Relaxed crystal structures

LiPdAl2 (Fm-3m), relaxed in r2SCAN:
{"group": "Fm-3m", "cell": {"a": 6.062}, "sites": [["Pd", "4a", 0, 0, 0], ["Li", "4b", 0.5, 0.5, 0.5], ["Al", "8c", 0.25, 0.25, 0.25]]}

LiPd2Al (Fm-3m), relaxed in r2SCAN:
{"group": "Fm-3m", "cell": {"a": 5.982}, "sites": [["Al", "4a", 0, 0, 0], ["Li", "4b", 0.5, 0.5, 0.5], ["Pd", "8c", 0.25, 0.25, 0.25]]}

RhPdAl2 (Fm-3m), relaxed in r2SCAN:
{"group": "Fm-3m", "cell": {"a": 6.034}, "sites": [["Pd", "4a", 0, 0, 0], ["Rh", "4b", 0.5, 0.5, 0.5], ["Al", "8c", 0.25, 0.25, 0.25]]}

MgPdAl2 (Fm-3m), relaxed in r2SCAN:
{"group": "Fm-3m", "cell": {"a": 6.298}, "sites": [["Pd", "4a", 0, 0, 0], ["Mg", "4b", 0.5, 0.5, 0.5], ["Al", "8c", 0.25, 0.25, 0.25]]}

LiPd2Al (I4/mmm), relaxed in r2SCAN:
{"group": "I4/mmm", "cell": {"a": 4.128, "c": 6.285}, "sites": [["Al", "2a", 0, 0, 0], ["Li", "2b", 0, 0, 0.5], ["Pd", "4d", 0, 0.5, 0.25]]}

MgPd2Al (Fm-3m), relaxed in PBEsol:
{"group": "Fm-3m", "cell": {"a": 6.168}, "sites": [["Al", "4a", 0, 0, 0], ["Mg", "4b", 0.5, 0.5, 0.5], ["Pd", "8c", 0.25, 0.25, 0.25]]}

LiPd2Al (P4/mmm), relaxed in r2SCAN:
{"group": "P4/mmm", "cell": {"a": 3.03, "c": 5.88}, "sites": [["Al", "1a", 0, 0, 0], ["Li", "1b", 0, 0, 0.5], ["Pd", "2h", 0.5, 0.5, 0.2473]]}

RuPdAl2 (Fm-3m), relaxed in r2SCAN:
{"group": "Fm-3m", "cell": {"a": 6.005}, "sites": [["Pd", "4a", 0, 0, 0], ["Ru", "4b", 0.5, 0.5, 0.5], ["Al", "8c", 0.25, 0.25, 0.25]]}
